Relaxed structures from a DFT study of gaseous MoBr3; name: molybdenum tribromide

They can include metastable forms and fragments. An ion may have rearranged or come apart. Learned potentials proposed many of the starting structures.

The cation of MoBr3 (3 Br and 1 Mo atoms, charge +1, triplet), relaxed in ωB97X-D3(BJ):
4
pbc="F F F"
Mo 0.079 0.035 0.1
Br 0.386 -1.264 -1.781
Br 0.383 2.282 -0.208
Br -0.848 -1.052 1.889

The anion of MoBr3 (3 Br and 1 Mo atoms, charge -1, quintet), relaxed in ωB97X-D3(BJ):
4
pbc="F F F"
Mo 0.132 0.103 -0.208
Br 1.207 -1.876 -1.364
Br -0.237 2.605 -0.159
Br -1.102 -0.832 1.731
